Relaxed structures: C2/c Nb2O5(100) on Fm-3m Xe(111)

4 cells of Nb2O5(100) on 7 of Xe(111), with [02-1] along [2-31]; the film is strained by +3.3% and +1.9% in the plane and −1.8% along its normal. The learned potential PET-MAD placed the film on the substrate, for up to three pairs of terminations. DFT then relaxed up to 6 Å on each side of the interface, with the rest of the substrate held and the rest of the film rigid, and the same atoms of each slab alone.

The interface (48 Nb, 120 O and 42 Xe atoms), relaxed in r2SCAN+rVV10:
210
Lattice="-2.1641 11.2449 0 -8.6563 -7.4966 0 0 0 51.84" pbc="T T F"
Xe -8.665 -2.508 6.627
Xe -4.337 -2.508 6.627
Xe -6.501 1.241 6.627
Xe -2.173 1.241 6.627
Xe -8.665 4.989 6.627
Xe -4.337 4.989 6.627
Xe -2.173 8.737 6.627
Xe -8.668 -4.999 10.24
Xe -6.504 -1.25 10.24
Xe -2.176 -1.25 10.24
Xe -8.668 2.498 10.24
Xe -4.34 2.498 10.24
Xe -6.504 6.246 10.24
Xe -2.176 6.246 10.24
Xe -6.492 -3.748 13.85
Xe -8.656 0 13.85
Xe -4.328 0 13.85
Xe 0 0 13.85
Xe -6.492 3.748 13.85
Xe -2.164 3.748 13.85
Xe -4.328 7.497 13.85
Xe -8.656 -2.499 17.384
Xe -4.328 -2.499 17.384
Xe -6.492 1.249 17.384
Xe -2.164 1.249 17.384
Xe -8.656 4.998 17.384
Xe -4.328 4.998 17.384
Xe -2.164 8.746 17.384
Xe -8.642 2.58 20.978
Xe -6.479 6.325 21.031
Xe -2.149 6.318 21.05
Xe -8.608 -4.927 21.125
Xe -6.451 -1.178 21.109
Xe -2.155 -1.155 21.12
Xe -4.281 2.573 21.056
Xe -8.682 0.162 24.526
Xe -6.511 3.801 24.54
Xe -2.133 3.934 24.726
Xe -4.355 7.503 24.815
Xe -6.471 -3.615 25.032
Xe -0.077 0.048 25.037
Xe -4.253 0.2 24.984
O -7.333 -5.762 27.898
O -3.064 -2.163 27.893
O -5.73 -1.09 27.894
O -8.474 -0.311 27.912
O -1.441 2.5 27.895
O -4.096 3.599 27.886
O -6.847 4.392 27.905
O -2.457 8.299 27.889
Nb -8.573 -4.236 28.62
O -9.364 -2.561 28.61
Nb -4.987 -2.622 28.623
O -2.326 0.258 28.628
Nb -6.941 0.454 28.617
O -5.015 1.226 28.627
O -7.731 2.134 28.597
Nb -3.358 2.067 28.612
O -10.421 3.117 28.649
Nb -8.765 3.944 28.622
Nb -5.316 5.146 28.61
O -3.39 5.925 28.598
O -6.109 6.827 28.609
Nb -1.729 6.76 28.612
Nb -3.701 9.827 28.614
O -6.64 -3.453 28.677
O -8.667 -4.779 30.429
O -4.703 -2.122 30.425
O -7.035 -0.085 30.427
O -3.09 2.557 30.419
O -8.491 4.436 30.427
O -5.404 4.603 30.42
O -1.469 7.242 30.422
O -3.788 9.278 30.424
O -6.318 -3.844 31.761
O -8.85 -2.42 31.763
O -1.819 0.389 31.761
O -4.693 0.839 31.764
O -7.226 2.265 31.765
O -10.105 2.715 31.764
O -3.07 5.524 31.768
O -5.605 6.949 31.764
Nb -8.005 -4.307 32.155
Nb -4.483 -2.891 32.157
Nb -9.893 -1.017 32.157
Nb -6.38 0.379 32.157
Nb -2.86 1.794 32.155
Nb -8.27 3.668 32.159
Nb -4.759 5.064 32.154
Nb -3.136 9.749 32.152
O -7.672 -6.075 32.923
O -3.128 -1.709 32.929
O -6.049 -1.39 32.923
O -8.539 0.167 32.928
O -1.507 2.977 32.929
O -4.426 3.295 32.922
O -6.914 4.852 32.929
O -2.803 7.981 32.922
O -4.993 -3.673 34.018
O -7.92 -3.365 34.013
O -0.887 -0.553 34.013
O -3.37 1.012 34.018
O -6.297 1.321 34.013
O -8.78 2.887 34.018
O -1.747 5.698 34.018
O -4.674 6.006 34.013
Nb -8.2 -6.869 34.782
Nb -6.577 -2.184 34.782
Nb -3.052 -0.762 34.791
Nb -8.463 1.112 34.791
Nb -4.954 2.501 34.782
Nb -1.429 3.923 34.791
Nb -6.839 5.797 34.791
Nb -3.331 7.187 34.782
O -4.743 -1.184 35.183
O -7.61 -0.779 35.177
O -10.153 0.69 35.183
O -0.577 2.032 35.177
O -3.119 3.501 35.183
O -5.987 3.907 35.177
O -8.53 5.375 35.183
O -4.364 8.592 35.177
O -9.361 -3.11 36.502
O -6.306 -2.984 36.5
O -2.328 -0.299 36.502
O -7.738 1.575 36.502
O -4.683 1.701 36.5
O -10.093 3.576 36.5
O -6.115 6.261 36.502
O -3.06 6.387 36.5
O -8.05 -5.314 37.825
O -3.882 -2.098 37.821
O -6.426 -0.629 37.825
O -9.292 -0.224 37.821
O -2.259 2.587 37.821
O -4.803 4.056 37.825
O -7.669 4.461 37.821
O -3.18 8.742 37.825
Nb -9.081 -3.908 38.217
Nb -5.574 -2.517 38.208
Nb -2.047 -1.097 38.217
Nb -7.457 0.777 38.217
Nb -3.951 2.168 38.208
Nb -9.361 4.042 38.208
Nb -5.834 5.462 38.217
Nb -2.328 6.854 38.208
O -5.255 -4.291 38.981
O -7.74 -2.727 38.99
O -0.707 0.085 38.99
O -3.632 0.395 38.981
O -6.117 1.959 38.99
O -9.042 2.269 38.981
O -2.009 5.08 38.981
O -4.494 6.644 38.99
O -2.563 -1.891 40.073
O -5.491 -1.583 40.068
O -7.973 -0.017 40.073
O -0.94 2.795 40.073
O -3.868 3.103 40.068
O -6.35 4.669 40.073
O -9.278 4.977 40.068
O -2.244 7.788 40.068
Nb -7.665 -1.788 40.837
Nb -4.149 -0.382 40.831
Nb -0.631 1.023 40.837
Nb -9.559 1.492 40.831
Nb -6.042 2.898 40.837
Nb -2.526 4.303 40.831
Nb -7.936 6.177 40.831
Nb -4.418 7.583 40.837
O -6.812 -3.675 41.24
O -9.345 -2.238 41.24
O -2.312 0.573 41.24
O -5.189 1.01 41.24
O -7.722 2.447 41.24
O -10.599 2.885 41.24
O -3.566 5.696 41.24
O -6.099 7.132 41.24
O -8.634 -6.019 42.579
O -7.011 -1.334 42.579
O -3.914 -1.146 42.575
O -9.325 0.728 42.575
O -5.388 3.352 42.579
O -2.291 3.54 42.575
O -7.702 5.414 42.575
O -3.764 8.037 42.579
Nb -8.719 -6.555 44.381
O -6.295 -3.541 44.415
O -9.022 -2.663 44.412
Nb -7.096 -1.87 44.381
Nb -3.654 -0.677 44.378
O -1.989 0.149 44.412
O -4.672 1.144 44.415
Nb -9.064 1.197 44.378
O -7.399 2.023 44.412
Nb -5.473 2.816 44.381
O -10.082 3.018 44.415
Nb -2.031 4.009 44.378
O -3.049 5.83 44.415
Nb -7.441 5.883 44.378
O -5.776 6.708 44.412
Nb -3.85 7.501 44.381
O -7.189 -5.791 45.104
O -2.917 -2.214 45.107
O -5.565 -1.106 45.104
O -8.327 -0.34 45.107
O -1.294 2.471 45.107
O -3.942 3.579 45.104
O -6.704 4.345 45.107
O -2.319 8.265 45.104

The strained slab of C2/c Nb2O5(100) alone (48 Nb and 120 O atoms), relaxed in r2SCAN+rVV10:
168
Lattice="-2.1641 11.2449 0 -8.6563 -7.4966 0 0 0 30.24" pbc="T T F"
O -7.34 -5.748 6.52
O -3.066 -2.155 6.519
O -5.718 -1.064 6.52
O -8.476 -0.281 6.519
O -1.443 2.531 6.519
O -4.094 3.622 6.521
O -6.853 4.405 6.519
O -2.471 8.307 6.521
Nb -8.574 -4.215 7.241
O -6.642 -3.429 7.247
Nb -4.984 -2.598 7.244
O -9.362 -2.536 7.246
O -2.328 0.276 7.247
Nb -6.95 0.471 7.241
O -5.019 1.257 7.247
Nb -3.361 2.087 7.244
O -7.738 2.15 7.246
O -10.429 3.131 7.247
Nb -8.771 3.961 7.244
Nb -5.327 5.156 7.241
O -3.395 5.942 7.247
O -6.115 6.835 7.246
Nb -1.738 6.772 7.243
Nb -3.704 9.841 7.241
O -8.667 -4.762 9.049
O -7.044 -0.077 9.049
O -5.421 4.609 9.049
O -3.798 9.294 9.049
O -4.72 -2.113 9.051
O -3.097 2.573 9.051
O -8.507 4.447 9.051
O -1.473 7.258 9.051
O -6.328 -3.838 10.388
O -8.864 -2.413 10.385
O -1.831 0.398 10.385
O -4.705 0.848 10.388
O -7.241 2.272 10.385
O -10.115 2.722 10.388
O -3.082 5.533 10.388
O -5.618 6.958 10.385
Nb -8.016 -4.297 10.78
Nb -4.495 -2.883 10.784
Nb -6.393 0.388 10.78
Nb -2.872 1.802 10.784
Nb -8.282 3.677 10.784
Nb -4.769 5.073 10.78
Nb -1.249 6.488 10.784
Nb -3.146 9.759 10.78
O -7.68 -6.063 11.55
O -6.057 -1.378 11.55
O -4.434 3.307 11.55
O -2.811 7.993 11.55
O -3.14 -1.699 11.553
O -8.551 0.175 11.553
O -1.517 2.986 11.553
O -6.928 4.86 11.553
O -5.003 -3.665 12.644
O -7.931 -3.357 12.639
O -0.898 -0.546 12.639
O -3.38 1.02 12.644
O -6.308 1.329 12.639
O -8.79 2.894 12.644
O -1.757 5.706 12.644
O -4.685 6.014 12.639
Nb -8.21 -6.862 13.408
Nb -6.587 -2.176 13.408
Nb -3.063 -0.754 13.416
Nb -8.473 1.12 13.416
Nb -4.964 2.509 13.408
Nb -1.44 3.931 13.416
Nb -6.85 5.805 13.416
Nb -3.341 7.195 13.408
O -4.753 -1.176 13.808
O -7.621 -0.771 13.803
O -10.163 0.698 13.808
O -0.588 2.04 13.803
O -3.13 3.509 13.808
O -5.998 3.914 13.803
O -8.54 5.383 13.808
O -4.375 8.6 13.803
O -9.372 -3.102 15.128
O -6.316 -2.976 15.125
O -2.339 -0.291 15.128
O -7.749 1.583 15.128
O -4.693 1.709 15.125
O -10.104 3.583 15.125
O -6.126 6.269 15.128
O -3.07 6.395 15.125
O -3.893 -2.091 16.447
O -9.303 -0.216 16.447
O -2.27 2.595 16.447
O -7.68 4.469 16.447
O -8.06 -5.307 16.45
O -6.437 -0.621 16.45
O -4.814 4.064 16.45
O -3.191 8.75 16.45
Nb -9.091 -3.901 16.843
Nb -5.585 -2.509 16.834
Nb -2.058 -1.089 16.843
Nb -7.468 0.785 16.843
Nb -3.962 2.176 16.834
Nb -9.372 4.05 16.834
Nb -5.845 5.47 16.843
Nb -2.339 6.861 16.834
O -5.265 -4.283 17.607
O -7.751 -2.719 17.616
O -0.718 0.093 17.616
O -3.642 0.402 17.607
O -6.128 1.967 17.616
O -9.052 2.277 17.607
O -2.019 5.088 17.607
O -4.505 6.652 17.616
O -2.573 -1.883 18.699
O -5.501 -1.575 18.694
O -7.984 -0.009 18.699
O -0.951 2.802 18.699
O -3.878 3.111 18.694
O -6.361 4.677 18.699
O -9.288 4.985 18.694
O -2.255 7.796 18.694
Nb -7.675 -1.78 19.463
Nb -4.159 -0.375 19.456
Nb -0.642 1.031 19.463
Nb -9.569 1.499 19.456
Nb -6.052 2.905 19.463
Nb -2.536 4.311 19.456
Nb -7.946 6.185 19.456
Nb -4.429 7.591 19.463
O -6.822 -3.667 19.866
O -9.356 -2.231 19.865
O -2.323 0.581 19.865
O -5.199 1.018 19.866
O -7.733 2.455 19.865
O -10.61 2.892 19.866
O -3.576 5.704 19.866
O -6.11 7.14 19.865
O -8.644 -6.011 21.205
O -7.021 -1.326 21.205
O -3.925 -1.138 21.2
O -9.335 0.736 21.2
O -5.398 3.359 21.205
O -2.302 3.547 21.2
O -7.712 5.422 21.2
O -3.775 8.045 21.205
Nb -8.729 -6.547 23.007
O -6.305 -3.533 23.041
O -9.033 -2.655 23.038
Nb -7.106 -1.862 23.007
Nb -3.664 -0.669 23.004
O -1.999 0.156 23.038
Nb -9.075 1.205 23.004
O -4.682 1.152 23.041
O -7.41 2.03 23.038
Nb -5.483 2.824 23.007
O -10.092 3.026 23.041
Nb -2.041 4.016 23.004
O -3.059 5.837 23.041
Nb -7.452 5.891 23.004
O -5.787 6.716 23.038
Nb -3.86 7.509 23.007
O -7.199 -5.783 23.73
O -2.928 -2.206 23.732
O -5.576 -1.098 23.73
O -8.338 -0.332 23.732
O -1.304 2.479 23.732
O -3.953 3.587 23.73
O -6.715 4.353 23.732
O -2.33 8.273 23.73
